Relaxed structures: Cmcm CsCuO(110) on F-43m YNiSb(110)

4 cells of CsCuO(110) on 4 of YNiSb(110), with [1-12] along [1-1-2]; the film is strained by +0.6% and −3.9% in the plane and +2.1% along its normal. The learned potential PET-MAD placed the film on the substrate, for up to three pairs of terminations. DFT then relaxed up to 6 Å on each side of the interface, with the rest of the substrate held and the rest of the film rigid, and the same atoms of each slab alone.

The interface (40 Cs, 40 Cu, 40 Ni, 40 O, 40 Sb and 40 Y atoms), relaxed in r2SCAN+rVV10:
240
Lattice="4.4633 6.312 0 -13.3898 6.312 0 0 0 60.48" pbc="T T F"
Sb -11.158 6.377 6.514
Sb -6.695 6.377 6.514
Sb -2.231 6.377 6.514
Sb 2.232 6.377 6.514
Y -6.698 3.201 6.575
Y -2.234 3.201 6.575
Y 2.229 3.201 6.575
Y -6.698 9.513 6.575
Ni -0.003 1.512 6.766
Ni -8.93 7.824 6.766
Ni -4.467 7.824 6.766
Ni -0.003 7.824 6.766
Sb -4.465 3.168 8.801
Sb -0.002 3.168 8.801
Ni -6.695 4.711 8.817
Ni -2.232 4.711 8.817
Ni 2.231 4.711 8.817
Y -8.926 6.306 8.824
Y -4.463 6.306 8.824
Y 0 6.306 8.824
Sb -8.929 9.48 8.801
Sb -4.466 9.48 8.801
Ni -6.695 11.023 8.817
Y -8.926 12.618 8.824
Ni 0 1.578 11.05
Y -6.695 3.156 11.05
Y -2.232 3.156 11.05
Y 2.232 3.156 11.05
Sb -11.158 6.312 11.05
Sb -6.695 6.312 11.05
Sb -2.232 6.312 11.05
Sb 2.232 6.312 11.05
Ni -8.927 7.89 11.05
Ni -4.463 7.89 11.05
Ni 0 7.89 11.05
Y -6.695 9.468 11.05
Y 0 0 13.282
Sb -4.463 3.156 13.282
Sb 0 3.156 13.282
Ni -6.695 4.734 13.282
Ni -2.232 4.734 13.282
Ni 2.232 4.734 13.282
Y -8.927 6.312 13.282
Y -4.463 6.312 13.282
Y 0 6.312 13.282
Sb -8.927 9.468 13.282
Sb -4.463 9.468 13.282
Ni -6.695 11.046 13.282
Ni 0 1.578 15.513
Y -6.695 3.156 15.513
Y -2.232 3.156 15.513
Y 2.232 3.156 15.513
Sb -11.158 6.312 15.513
Sb -6.695 6.312 15.513
Sb -2.232 6.312 15.513
Sb 2.232 6.312 15.513
Ni -8.927 7.89 15.513
Ni -4.463 7.89 15.513
Ni 0 7.89 15.513
Y -6.695 9.468 15.513
Y 0 0 17.745
Sb -4.463 3.156 17.745
Sb 0 3.156 17.745
Ni -6.695 4.734 17.745
Ni -2.232 4.734 17.745
Ni 2.232 4.734 17.745
Y -8.927 6.312 17.745
Y -4.463 6.312 17.745
Y 0 6.312 17.745
Sb -8.927 9.468 17.745
Sb -4.463 9.468 17.745
Ni -6.695 11.046 17.745
Ni 0 1.578 19.977
Y -6.695 3.156 19.977
Y -2.232 3.156 19.977
Y 2.232 3.156 19.977
Sb -11.158 6.312 19.977
Sb -6.695 6.312 19.977
Sb -2.232 6.312 19.977
Sb 2.232 6.312 19.977
Ni -8.927 7.89 19.977
Ni -4.463 7.89 19.977
Ni 0 7.89 19.977
Y -6.695 9.468 19.977
Sb -4.467 3.146 22.21
Sb -0.007 3.152 22.18
Ni -6.676 4.737 22.2
Ni -2.234 4.736 22.19
Ni 2.214 4.75 22.18
Y -8.897 6.294 22.211
Y -4.438 6.306 22.25
Y -0.035 6.313 22.228
Y 4.441 6.298 22.19
Sb -8.928 9.46 22.18
Sb -4.46 9.453 22.209
Ni -6.689 11.056 22.183
Ni 0 1.537 24.369
Y -2.223 3.174 24.421
Sb -11.169 6.326 24.387
Sb 2.15 6.339 24.447
Ni -8.927 7.824 24.406
Y -11.151 9.474 24.388
Y -6.712 9.453 24.405
Y -2.24 9.46 24.44
Sb -6.628 6.344 24.513
Ni -4.458 7.836 24.48
Ni 0.001 7.86 24.46
Sb -2.214 6.356 24.59
Ni 2.236 4.684 26.446
Ni -6.73 11.012 26.429
Y -0.044 0.022 26.491
Ni -6.702 4.715 26.477
Ni -2.186 4.67 26.526
Sb 0.044 3.147 26.614
Sb -4.436 3.214 26.635
Y -8.977 6.317 26.567
Sb -8.97 9.498 26.701
Sb -4.522 9.509 26.673
Y 0.114 6.391 27.017
Y -4.399 6.26 27.073
O -4.496 5.964 29.242
O 0.447 6.607 29.151
Cs -6.824 3.385 29.519
Cs -7.124 7.916 29.555
Cs -8.127 12.024 29.796
Cs -0.989 3.812 29.86
Cu 0.586 8.127 30.214
Cu 1.714 5.947 30.305
Cu -4.072 4.551 30.377
Cu -3.98 6.996 30.657
O -6.158 10.252 31.025
O 1.355 2.078 31.178
Cu 2.098 3.705 31.366
Cu -9.629 5.388 31.408
O -3.76 3.135 31.469
Cu -10.398 7.696 31.477
O 2.861 5.334 31.58
Cu -4.817 9.198 31.567
O -8.778 6.921 31.876
O -3.443 8.1 31.995
Cs -0.886 1.545 32.721
Cs -1.208 6.694 32.745
Cs -6.697 5.097 32.937
Cs -8.203 9.714 32.921
Cs -3.497 3.41 34.688
Cs 2.082 4.989 34.688
Cs -10.192 6.566 34.688
Cs -4.613 8.145 34.688
O -1.371 1.52 35.64
O -8.066 4.676 35.64
O -2.486 6.253 35.64
O -9.181 9.409 35.64
Cu 0.003 0.611 36.383
Cu -0.558 2.977 36.383
Cu -6.692 3.767 36.383
Cu -1.113 5.345 36.383
Cu -7.253 6.133 36.383
Cu -1.673 7.711 36.383
Cu -7.808 8.501 36.383
Cu -8.368 10.867 36.383
O -5.321 2.855 37.124
O 0.258 4.433 37.124
O -12.016 6.011 37.124
O -6.437 7.589 37.124
Cs -4.31 5.7 38.082
Cs 1.269 7.278 38.082
Cs -11.005 8.856 38.082
Cs -5.426 10.434 38.082
Cs -0.784 4.178 39.972
Cs -7.479 7.334 39.972
Cs -1.9 8.912 39.972
Cs -8.595 12.068 39.972
O 1.343 2.287 40.924
O -5.352 5.443 40.924
O 0.227 7.021 40.924
O -6.468 10.177 40.924
Cu -3.423 2.166 41.667
Cu 2.156 3.744 41.667
Cu -3.979 4.535 41.667
Cu -10.118 5.322 41.667
Cu 1.6 6.113 41.667
Cu -4.539 6.9 41.667
Cu -10.674 7.691 41.667
Cu -5.095 9.269 41.667
O -2.608 3.622 42.409
O 2.972 5.2 42.409
O -9.302 6.778 42.409
O -3.723 8.356 42.409
Cs -0.481 1.733 43.366
Cs -7.176 4.889 43.366
Cs -1.596 6.467 43.366
Cs -8.291 9.623 43.366
Cs -3.65 3.367 45.256
Cs 1.93 4.945 45.256
Cs -10.344 6.523 45.256
Cs -4.765 8.101 45.256
O -1.523 1.476 46.209
O -8.218 4.632 46.209
O -2.639 6.21 46.209
O -9.334 9.366 46.209
Cu -0.15 0.568 46.951
Cu -0.71 2.934 46.951
Cu -6.845 3.724 46.951
Cu -1.265 5.302 46.951
Cu -7.405 6.09 46.951
Cu -1.826 7.668 46.951
Cu -7.96 8.458 46.951
Cu -8.521 10.824 46.951
O -5.473 2.812 47.693
O 0.106 4.389 47.693
O -12.168 5.968 47.693
O -6.589 7.545 47.693
Cs -4.462 5.657 48.651
Cs 1.117 7.235 48.651
Cs -11.157 8.813 48.651
Cs -5.578 10.391 48.651
Cs -0.888 4.208 50.526
Cs -7.583 7.364 50.526
Cs -2.004 8.942 50.526
Cs -8.699 12.098 50.526
O 1.19 2.251 51.574
O -5.505 5.407 51.574
O 0.074 6.985 51.574
O -6.621 10.141 51.574
Cu -3.518 2.134 52.232
Cu 2.061 3.712 52.232
Cu -4.07 4.499 52.233
Cu -10.213 5.29 52.232
Cu 1.509 6.077 52.233
Cu -4.633 6.868 52.232
Cu -10.765 7.655 52.233
Cu -5.186 9.233 52.233
O -2.647 3.586 52.884
O 2.932 5.164 52.884
O -9.342 6.742 52.884
O -3.763 8.32 52.884
Cs -0.582 1.655 53.89
Cs -7.277 4.811 53.89
Cs -1.698 6.389 53.89
Cs -8.393 9.545 53.89

The strained slab of Cmcm CsCuO(110) alone (40 Cs, 40 Cu and 40 O atoms), relaxed in r2SCAN+rVV10:
120
Lattice="4.4633 6.312 0 -13.3898 6.312 0 0 0 38.4" pbc="T T F"
Cs -0.675 4.206 7.037
Cs -7.369 7.362 7.037
Cs -1.785 8.934 7.032
Cs -8.486 12.086 7.035
O 1.397 2.271 7.987
O -5.295 5.427 7.988
O 0.283 7.005 7.99
O -6.416 10.159 7.992
Cu -3.312 2.144 8.648
Cu 2.265 3.721 8.645
Cu -3.874 4.516 8.642
Cu -10.011 5.299 8.647
Cu 1.705 6.094 8.642
Cu -4.426 6.879 8.643
Cu -10.572 7.671 8.639
Cu -4.99 9.25 8.64
O -2.449 3.604 9.309
O 3.13 5.181 9.307
O -9.147 6.759 9.306
O -3.562 8.339 9.301
Cs -0.349 1.646 10.354
Cs -7.045 4.805 10.351
Cs -1.466 6.39 10.356
Cs -8.164 9.535 10.355
Cs -3.469 3.396 12.231
Cs 2.11 4.974 12.231
Cs -10.164 6.552 12.231
Cs -4.585 8.13 12.231
O -1.343 1.505 13.183
O -8.038 4.661 13.183
O -2.459 6.239 13.183
O -9.153 9.395 13.183
Cu 0.031 0.597 13.925
Cu -0.53 2.962 13.925
Cu -6.664 3.753 13.925
Cu -1.085 5.331 13.925
Cu -7.225 6.118 13.925
Cu -1.645 7.696 13.925
Cu -7.78 8.487 13.925
Cu -8.34 10.852 13.925
O -5.293 2.84 14.667
O 0.286 4.418 14.667
O -11.988 5.996 14.667
O -6.409 7.574 14.667
Cs -4.282 5.685 15.625
Cs 1.297 7.263 15.625
Cs -10.977 8.841 15.625
Cs -5.398 10.419 15.625
Cs -0.756 4.163 17.515
Cs -7.451 7.319 17.515
Cs -1.872 8.898 17.515
Cs -8.567 12.053 17.515
O 1.371 2.272 18.467
O -5.324 5.428 18.467
O 0.255 7.007 18.467
O -6.44 10.162 18.467
Cu -3.395 2.152 19.21
Cu 2.184 3.73 19.21
Cu -3.951 4.52 19.21
Cu -10.09 5.308 19.21
Cu 1.628 6.098 19.21
Cu -4.511 6.886 19.21
Cu -10.646 7.676 19.21
Cu -5.067 9.254 19.21
O -2.58 3.608 19.951
O 2.999 5.186 19.951
O -9.274 6.764 19.951
O -3.695 8.342 19.951
Cs -0.453 1.719 20.909
Cs -7.148 4.875 20.909
Cs -1.569 6.453 20.909
Cs -8.264 9.609 20.909
Cs -3.622 3.353 22.799
Cs 1.957 4.931 22.799
Cs -10.317 6.509 22.799
Cs -4.737 8.087 22.799
O -1.495 1.462 23.751
O -8.19 4.618 23.751
O -2.611 6.196 23.751
O -9.306 9.352 23.751
Cu -0.122 0.554 24.494
Cu -0.682 2.919 24.494
Cu -6.817 3.71 24.494
Cu -1.238 5.288 24.494
Cu -7.377 6.075 24.494
Cu -1.798 7.653 24.494
Cu -7.932 8.444 24.494
Cu -8.493 10.809 24.494
O -5.445 2.797 25.236
O 0.134 4.375 25.236
O -12.14 5.953 25.236
O -6.561 7.531 25.236
Cs -4.434 5.642 26.193
Cs 1.145 7.22 26.193
Cs -11.129 8.798 26.193
Cs -5.55 10.376 26.193
Cs -0.86 4.194 28.068
Cs -7.555 7.349 28.068
Cs -1.976 8.928 28.068
Cs -8.671 12.084 28.068
O 1.218 2.237 29.117
O -5.477 5.393 29.117
O 0.102 6.971 29.117
O -6.593 10.127 29.117
Cu -3.49 2.119 29.775
Cu 2.089 3.697 29.775
Cu -4.043 4.484 29.776
Cu -10.185 5.275 29.775
Cu 1.536 6.062 29.776
Cu -4.606 6.853 29.775
Cu -10.737 7.641 29.776
Cu -5.158 9.219 29.776
O -2.62 3.571 30.427
O 2.959 5.149 30.427
O -9.314 6.727 30.427
O -3.735 8.305 30.427
Cs -0.554 1.641 31.433
Cs -7.249 4.797 31.433
Cs -1.67 6.375 31.433
Cs -8.365 9.531 31.433
